Relaxed structures: Si/Si0.875Sn0.125 on Si0.25Ge0.75(110)

Each layer is strained to the substrate's lattice, and an alloy is one quasirandom cell.

A superlattice of the two layers (Si120Sn8), relaxed in r2SCAN:
128
Lattice="7.9139 0 0 0 11.192 0 0 0 30.8757" pbc="T T T"
Si 0.019 0.016 0.948
Si 3.961 0.053 0.986
Si 2 4.119 1.014
Si 5.92 4.158 0.972
Si 3.952 5.532 0.951
Si 2.014 9.825 0.98
Si 0.009 5.428 1.098
Si 5.93 9.942 1.127
Si 3.956 6.996 2.837
Si 0.022 1.412 2.869
Si 3.945 1.413 2.911
Si 1.993 2.773 2.936
Si 5.929 2.752 2.875
Si 0.01 6.989 2.879
Si 1.984 8.379 2.864
Si 5.94 8.365 2.885
Si 1.979 4.225 4.793
Si 5.942 4.206 4.757
Si 0 5.592 4.792
Si 3.964 5.585 4.757
Si 1.978 9.783 4.775
Si 5.942 9.774 4.79
Si 3.962 11.145 4.775
Si 0.002 11.159 4.759
Si 0.002 1.401 6.657
Si 3.959 1.398 6.662
Si 1.981 2.778 6.669
Si 5.937 2.777 6.657
Si 3.962 7 6.667
Si 7.913 7 6.691
Si 1.979 8.368 6.674
Si 5.939 8.371 6.691
Si 1.98 4.196 8.566
Si 5.935 4.196 8.563
Si 0.001 5.569 8.573
Si 3.958 5.572 8.564
Si 1.98 9.798 8.564
Si 5.935 9.802 8.573
Si 0.001 11.174 8.563
Si 3.958 11.174 8.567
Si 3.957 1.404 10.465
Si 7.913 1.404 10.465
Si 1.979 2.775 10.458
Si 5.934 2.777 10.465
Si 3.958 6.998 10.465
Si 7.912 6.998 10.463
Si 1.978 8.372 10.459
Si 5.935 8.376 10.463
Si 1.977 4.2 12.344
Si 1.977 9.801 12.35
Si 5.933 4.196 12.368
Si 3.954 5.573 12.367
Si 7.913 5.57 12.353
Si 5.933 9.801 12.355
Si -0.001 11.175 12.368
Si 3.954 11.175 12.364
Si 1.976 2.792 14.243
Si 0.001 7.002 14.237
Si 1.974 8.382 14.243
Si 5.933 8.363 14.235
Si 0.004 1.404 14.276
Si 3.946 1.402 14.269
Si 5.931 2.768 14.27
Si 3.95 7.002 14.267
Si 1.972 4.227 16.127
Si 5.933 4.218 16.149
Si 7.894 5.59 16.134
Si 5.933 9.79 16.113
Si 3.968 5.585 16.177
Si 1.97 9.784 16.152
Si 3.964 11.146 16.156
Si 7.896 11.159 16.174
Si 1.979 2.684 17.902
Si 3.981 1.43 18.009
Si 7.862 7.009 18.027
Si 1.972 8.287 17.987
Si 5.926 8.446 18.042
Si 7.877 1.429 18.052
Si 5.917 2.829 18.061
Si 3.992 7.011 18.087
Si 7.802 5.555 19.875
Si 5.915 9.972 19.878
Si 7.824 0.148 20.039
Si 4.044 0.189 20.003
Sn 1.993 4.129 19.986
Si 5.901 4.181 20.037
Si 4.041 5.665 20.048
Sn 1.999 9.838 20.027
Si 5.933 2.832 22.043
Sn 0.071 6.904 22.013
Sn 5.832 8.543 21.986
Si 3.99 1.419 22.053
Si 7.875 1.414 22.059
Si 1.973 2.71 22.124
Si 3.899 6.908 22.058
Si 2.105 8.393 22.128
Si 0.001 0.004 23.995
Si 3.967 0.026 24.011
Si 1.991 4.151 24.012
Si 5.917 4.18 23.995
Si 3.962 5.547 24.001
Si 2.004 9.812 24.003
Si 7.905 5.454 24.092
Si 5.928 9.923 24.092
Si 1.992 2.687 25.827
Si 1.978 8.297 25.83
Si 3.97 1.437 25.894
Si 7.898 1.436 25.895
Si 5.913 2.805 25.91
Si 3.989 7.01 25.897
Si 7.876 7.001 25.882
Si 5.932 8.434 25.903
Si 7.8 5.583 27.757
Si 5.924 9.94 27.756
Si 7.826 0.13 27.869
Si 4.051 0.155 27.856
Sn 1.991 4.161 27.883
Si 5.908 4.191 27.867
Si 4.051 5.678 27.873
Sn 1.999 9.817 27.896
Si 4.004 1.415 29.888
Si 7.873 1.408 29.881
Si 5.939 2.84 29.87
Sn 0.061 6.905 29.912
Si 3.912 6.903 29.894
Sn 5.831 8.558 29.895
Si 1.978 2.691 29.992
Si 2.11 8.376 30.001
